Relaxed structures from a DFT study of CCH2CH2CHCCH2CHC adsorbed on Ir(211)

They can include metastable forms and reference structures, such as a clean host or a free molecule. Learned potentials proposed many of the starting structures, and made any amorphous part.

A slab (C8H8Ir72), relaxed in rev-vdW-DF2 with the first 36 atoms held:
88
Lattice="10.5678 0 0 -2.1136 10.3543 0 0 0 25" pbc="T T F"
Ir 9.511 0.863 6
Ir 7.397 2.589 6
Ir 5.284 4.314 6
Ir 3.17 6.04 6
Ir 1.057 7.766 6
Ir -1.057 9.492 6
Ir 3.523 0 6.788
Ir 1.409 1.726 6.788
Ir -0.705 3.451 6.788
Ir 7.75 5.177 6.788
Ir 5.636 6.903 6.788
Ir 3.523 8.629 6.788
Ir 5.988 0.863 7.575
Ir 3.875 2.589 7.575
Ir 1.761 4.314 7.575
Ir -0.352 6.04 7.575
Ir 8.102 7.766 7.575
Ir 5.988 9.492 7.575
Ir 0 0 8.363
Ir 8.454 1.726 8.363
Ir 6.341 3.451 8.363
Ir 4.227 5.177 8.363
Ir 2.114 6.903 8.363
Ir 0 8.629 8.363
Ir 2.466 0.863 9.151
Ir 0.352 2.589 9.151
Ir 8.806 4.314 9.151
Ir 6.693 6.04 9.151
Ir 4.579 7.766 9.151
Ir 2.466 9.492 9.151
Ir 7.045 0 9.938
Ir 4.932 1.726 9.938
Ir 2.818 3.451 9.938
Ir 0.705 5.177 9.938
Ir -1.409 6.903 9.938
Ir 7.045 8.629 9.938
Ir 9.5 0.852 10.708
Ir 7.393 2.58 10.712
Ir 5.271 4.3 10.717
Ir 3.159 6.022 10.71
Ir 1.046 7.749 10.713
Ir -1.069 9.481 10.717
Ir 1.402 10.332 11.45
Ir 1.402 1.699 11.486
Ir 9.847 3.434 11.462
Ir 7.73 5.156 11.451
Ir 5.624 6.894 11.475
Ir 3.507 8.607 11.473
Ir 5.988 0.853 12.233
Ir 3.862 2.58 12.266
Ir 1.759 4.323 12.254
Ir -0.353 6.053 12.259
Ir 8.098 7.769 12.27
Ir 6.006 9.499 12.269
Ir 10.523 0.022 13.091
Ir 8.455 1.728 13.137
Ir 6.341 3.442 13.145
Ir 2.131 6.864 13.118
Ir -0.037 8.585 13.135
Ir 4.243 5.18 13.168
Ir 0.338 2.597 13.792
Ir 8.79 4.314 13.785
Ir 6.692 5.969 13.762
Ir 2.449 9.487 13.846
Ir 2.415 0.901 13.914
Ir 4.499 7.704 13.85
Ir 6.966 0.038 14.545
Ir 4.929 1.719 14.509
Ir 2.753 3.436 14.514
Ir 0.639 5.119 14.508
Ir 9.155 6.849 14.585
Ir 7.047 8.577 14.625
C 0.713 9.395 14.8
C 5.199 8.692 15.5
C 0.117 9.923 15.943
C 8.655 8.233 16.026
H 2.884 0.13 16.62
H 7.182 6.765 16.628
C 7.401 7.842 16.621
C -1.123 9.386 16.614
H -1.809 10.226 16.834
C 5.08 8.396 16.98
H 4.768 7.344 17.114
H 4.317 9.034 17.454
C 6.493 8.602 17.568
H -0.777 9.037 17.61
H 6.733 9.675 17.592
H 6.554 8.205 18.597

A slab (C8H8Ir72), relaxed in rev-vdW-DF2 with the first 36 atoms held:
88
Lattice="10.5678 0 0 -2.1136 10.3543 0 0 0 25" pbc="T T F"
Ir 9.511 0.863 6
Ir 7.397 2.589 6
Ir 5.284 4.314 6
Ir 3.17 6.04 6
Ir 1.057 7.766 6
Ir -1.057 9.492 6
Ir 3.523 0 6.788
Ir 1.409 1.726 6.788
Ir -0.705 3.451 6.788
Ir 7.75 5.177 6.788
Ir 5.636 6.903 6.788
Ir 3.523 8.629 6.788
Ir 5.988 0.863 7.575
Ir 3.875 2.589 7.575
Ir 1.761 4.314 7.575
Ir -0.352 6.04 7.575
Ir 8.102 7.766 7.575
Ir 5.988 9.492 7.575
Ir 0 0 8.363
Ir 8.454 1.726 8.363
Ir 6.341 3.451 8.363
Ir 4.227 5.177 8.363
Ir 2.114 6.903 8.363
Ir 0 8.629 8.363
Ir 2.466 0.863 9.151
Ir 0.352 2.589 9.151
Ir 8.806 4.314 9.151
Ir 6.693 6.04 9.151
Ir 4.579 7.766 9.151
Ir 2.466 9.492 9.151
Ir 7.045 0 9.938
Ir 4.932 1.726 9.938
Ir 2.818 3.451 9.938
Ir 0.705 5.177 9.938
Ir -1.409 6.903 9.938
Ir 7.045 8.629 9.938
Ir 9.501 0.847 10.722
Ir 7.384 2.57 10.711
Ir 5.273 4.304 10.711
Ir 3.164 6.029 10.71
Ir 1.043 7.741 10.704
Ir -1.079 9.482 10.728
Ir 1.395 1.717 11.449
Ir 9.843 3.406 11.472
Ir 7.721 5.139 11.475
Ir 5.615 6.882 11.457
Ir 3.506 8.607 11.46
Ir 1.39 10.324 11.468
Ir 5.969 0.863 12.247
Ir 1.777 4.307 12.249
Ir 3.868 2.586 12.268
Ir -0.333 6.044 12.254
Ir 8.105 7.783 12.262
Ir 5.99 9.51 12.269
Ir 4.242 5.161 13.119
Ir 2.135 6.895 13.145
Ir 0.025 8.598 13.102
Ir 8.415 1.774 13.227
Ir 6.352 3.453 13.218
Ir 8.413 10.346 13.227
Ir 2.49 0.788 13.787
Ir 8.856 4.372 13.798
Ir 6.687 6.054 13.79
Ir 4.567 7.725 13.781
Ir 2.475 9.434 13.78
Ir 0.345 2.656 13.893
Ir 0.7 5.156 14.508
Ir 9.112 6.87 14.504
Ir 6.955 8.538 14.524
Ir 4.895 10.294 14.519
Ir 4.896 1.623 14.594
Ir 2.843 3.451 14.583
C 6.989 2.118 14.804
C 0.711 0.968 14.865
C 1.689 0.555 15.817
H 8.044 3.502 16.129
H 5.659 4.224 16.119
H -0.465 9.853 16.113
C 3.498 2.38 16.172
C 7.246 2.734 16.18
C 4.842 2.296 16.667
C 5.937 3.343 16.722
C 2.436 1.465 16.794
H 7.612 1.944 16.863
H 1.715 2.111 17.328
H 5.001 1.483 17.396
H 2.915 0.823 17.553
H 6.085 3.675 17.766

A slab (C8H8Ir72), relaxed in rev-vdW-DF2 with the first 36 atoms held:
88
Lattice="10.5678 0 0 -2.1136 10.3543 0 0 0 25" pbc="T T F"
Ir 9.511 0.863 6
Ir 7.397 2.589 6
Ir 5.284 4.314 6
Ir 3.17 6.04 6
Ir 1.057 7.766 6
Ir -1.057 9.492 6
Ir 3.523 0 6.788
Ir 1.409 1.726 6.788
Ir -0.705 3.451 6.788
Ir 7.75 5.177 6.788
Ir 5.636 6.903 6.788
Ir 3.523 8.629 6.788
Ir 5.988 0.863 7.575
Ir 3.875 2.589 7.575
Ir 1.761 4.314 7.575
Ir -0.352 6.04 7.575
Ir 8.102 7.766 7.575
Ir 5.988 9.492 7.575
Ir 0 0 8.363
Ir 8.454 1.726 8.363
Ir 6.341 3.451 8.363
Ir 4.227 5.177 8.363
Ir 2.114 6.903 8.363
Ir 0 8.629 8.363
Ir 2.466 0.863 9.151
Ir 0.352 2.589 9.151
Ir 8.806 4.314 9.151
Ir 6.693 6.04 9.151
Ir 4.579 7.766 9.151
Ir 2.466 9.492 9.151
Ir 7.045 0 9.938
Ir 4.932 1.726 9.938
Ir 2.818 3.451 9.938
Ir 0.705 5.177 9.938
Ir -1.409 6.903 9.938
Ir 7.045 8.629 9.938
Ir 9.495 0.848 10.731
Ir 7.378 2.57 10.713
Ir 5.272 4.301 10.71
Ir 3.161 6.035 10.706
Ir 1.053 7.758 10.699
Ir -1.065 9.484 10.716
Ir 5.619 6.887 11.443
Ir 1.389 1.72 11.452
Ir 9.821 3.43 11.502
Ir 7.741 5.151 11.482
Ir 3.508 8.611 11.461
Ir 1.384 10.346 11.463
Ir 3.862 2.6 12.249
Ir 1.762 4.319 12.248
Ir -0.325 6.05 12.237
Ir 6.005 0.856 12.257
Ir 8.113 7.767 12.261
Ir 6.022 9.483 12.304
Ir 8.414 1.741 13.127
Ir 4.206 5.178 13.149
Ir 2.109 6.903 13.137
Ir 0.046 8.611 13.083
Ir 6.321 3.446 13.153
Ir 8.424 10.312 13.202
Ir 6.605 6.002 13.726
Ir 4.552 7.746 13.778
Ir 2.45 9.5 13.791
Ir 2.488 0.846 13.91
Ir 0.351 2.576 13.855
Ir 8.738 4.303 13.865
Ir 4.891 1.665 14.5
Ir 2.809 3.449 14.517
Ir 4.863 10.278 14.517
Ir 0.718 5.108 14.57
Ir -1.389 7.003 14.56
Ir 6.945 8.505 14.631
C 0.685 0.858 14.867
C -0.969 5.314 15.569
C 7.948 7.275 16.136
C 0.338 0.638 16.311
C 8.516 4.853 16.325
H -0.73 9.094 16.324
H 9.863 0.975 16.462
H 6.495 5.666 16.576
C 7.759 8.611 16.632
H 8.513 3.879 16.825
C 7.547 5.937 16.785
C -1.613 9.542 16.809
H 0.986 1.305 16.907
H 6.971 8.752 17.389
H 7.624 6.019 17.888
H -1.398 9.582 17.894

A slab (C8H8Ir72), relaxed in rev-vdW-DF2 with the first 36 atoms held:
88
Lattice="10.5678 0 0 -2.1136 10.3543 0 0 0 25" pbc="T T F"
Ir 9.511 0.863 6
Ir 7.397 2.589 6
Ir 5.284 4.314 6
Ir 3.17 6.04 6
Ir 1.057 7.766 6
Ir -1.057 9.492 6
Ir 3.523 0 6.788
Ir 1.409 1.726 6.788
Ir -0.705 3.451 6.788
Ir 7.75 5.177 6.788
Ir 5.636 6.903 6.788
Ir 3.523 8.629 6.788
Ir 5.988 0.863 7.575
Ir 3.875 2.589 7.575
Ir 1.761 4.314 7.575
Ir -0.352 6.04 7.575
Ir 8.102 7.766 7.575
Ir 5.988 9.492 7.575
Ir 0 0 8.363
Ir 8.454 1.726 8.363
Ir 6.341 3.451 8.363
Ir 4.227 5.177 8.363
Ir 2.114 6.903 8.363
Ir 0 8.629 8.363
Ir 2.466 0.863 9.151
Ir 0.352 2.589 9.151
Ir 8.806 4.314 9.151
Ir 6.693 6.04 9.151
Ir 4.579 7.766 9.151
Ir 2.466 9.492 9.151
Ir 7.045 0 9.938
Ir 4.932 1.726 9.938
Ir 2.818 3.451 9.938
Ir 0.705 5.177 9.938
Ir -1.409 6.903 9.938
Ir 7.045 8.629 9.938
Ir 9.499 0.846 10.711
Ir 7.388 2.577 10.713
Ir 5.277 4.305 10.713
Ir 3.158 6.02 10.704
Ir 1.04 7.757 10.712
Ir -1.07 9.488 10.713
Ir 1.397 1.7 11.469
Ir 9.848 3.429 11.46
Ir 7.738 5.163 11.466
Ir 5.629 6.884 11.469
Ir 3.493 8.61 11.475
Ir 1.395 10.352 11.454
Ir 5.998 9.479 12.247
Ir 5.989 0.855 12.26
Ir 3.874 2.592 12.251
Ir 1.766 4.326 12.257
Ir -0.357 6.047 12.284
Ir 8.123 7.772 12.271
Ir 10.523 0.004 13.116
Ir 8.448 1.728 13.148
Ir 2.133 6.867 13.066
Ir -0.031 8.614 13.122
Ir 6.347 3.449 13.16
Ir 4.228 5.173 13.165
Ir 0.345 2.572 13.789
Ir 8.81 4.252 13.769
Ir 6.634 5.957 13.83
Ir 4.538 7.751 13.769
Ir 2.438 0.891 13.913
Ir 2.518 9.479 13.89
Ir 4.921 1.72 14.508
Ir 2.759 3.405 14.505
Ir 4.937 10.288 14.511
Ir 0.675 5.115 14.58
Ir -1.388 6.898 14.626
Ir 6.952 8.601 14.573
C 0.633 9.469 14.797
C 7.338 6.857 15.499
C 1.425 8.952 15.847
C 0.331 6.516 16.003
H 2.42 7.063 16.092
C 1.45 7.51 16.364
H 1.767 9.682 16.59
H 8.718 4.731 16.718
C -0.902 6.682 16.719
C 7.259 6.346 16.921
H 6.419 5.643 17.046
C 8.628 5.702 17.231
H -0.946 7.633 17.28
H 1.456 7.578 17.468
H 7.079 7.2 17.599
H 8.745 5.536 18.317

A slab (C8H8Ir72), relaxed in rev-vdW-DF2 with the first 36 atoms held:
88
Lattice="10.5678 0 0 -2.1136 10.3543 0 0 0 25" pbc="T T F"
Ir 9.511 0.863 6
Ir 7.397 2.589 6
Ir 5.284 4.314 6
Ir 3.17 6.04 6
Ir 1.057 7.766 6
Ir -1.057 9.492 6
Ir 3.523 0 6.788
Ir 1.409 1.726 6.788
Ir -0.705 3.451 6.788
Ir 7.75 5.177 6.788
Ir 5.636 6.903 6.788
Ir 3.523 8.629 6.788
Ir 5.988 0.863 7.575
Ir 3.875 2.589 7.575
Ir 1.761 4.314 7.575
Ir -0.352 6.04 7.575
Ir 8.102 7.766 7.575
Ir 5.988 9.492 7.575
Ir 0 0 8.363
Ir 8.454 1.726 8.363
Ir 6.341 3.451 8.363
Ir 4.227 5.177 8.363
Ir 2.114 6.903 8.363
Ir 0 8.629 8.363
Ir 2.466 0.863 9.151
Ir 0.352 2.589 9.151
Ir 8.806 4.314 9.151
Ir 6.693 6.04 9.151
Ir 4.579 7.766 9.151
Ir 2.466 9.492 9.151
Ir 7.045 0 9.938
Ir 4.932 1.726 9.938
Ir 2.818 3.451 9.938
Ir 0.705 5.177 9.938
Ir -1.409 6.903 9.938
Ir 7.045 8.629 9.938
Ir 9.503 0.858 10.714
Ir 7.383 2.566 10.703
Ir 5.274 4.294 10.711
Ir 3.15 6.034 10.709
Ir 1.035 7.752 10.714
Ir -1.061 9.482 10.715
Ir 9.833 3.455 11.44
Ir 5.636 6.9 11.447
Ir 1.393 1.704 11.473
Ir 7.722 5.156 11.464
Ir 3.508 8.604 11.48
Ir 1.395 10.332 11.462
Ir 6.003 9.492 12.246
Ir 5.994 0.868 12.257
Ir 3.863 2.591 12.277
Ir 1.753 4.317 12.273
Ir -0.327 6.042 12.299
Ir 8.117 7.77 12.254
Ir 4.191 5.15 13.028
Ir 6.361 3.416 13.11
Ir 2.084 6.931 13.097
Ir 0.003 8.654 13.142
Ir 8.435 10.324 13.133
Ir 8.474 1.733 13.152
Ir 0.31 2.54 13.805
Ir 8.774 4.298 13.766
Ir 2.455 9.509 13.796
Ir 2.446 0.865 13.909
Ir 6.708 6.004 13.889
Ir 4.546 7.776 13.906
Ir 4.947 1.679 14.519
Ir 9.088 6.828 14.511
Ir 7.031 8.598 14.517
Ir 4.889 10.291 14.505
Ir 0.628 5.15 14.617
Ir 2.94 3.466 14.781
C 4.89 5.967 14.768
C 1.551 2.03 15.31
C 4.271 5.099 15.752
C 2.005 4.677 16.154
H 4.986 4.457 16.284
H 2.873 6.678 16.365
H 9.717 2.967 16.617
C 3.094 5.619 16.581
C 1.045 1.907 16.707
C 0.711 4.474 16.712
H 0.462 0.974 16.805
C 0.142 3.105 17.075
H 1.901 1.841 17.402
H 0.358 5.273 17.381
H 3.305 5.524 17.662
H -0.012 3.092 18.169
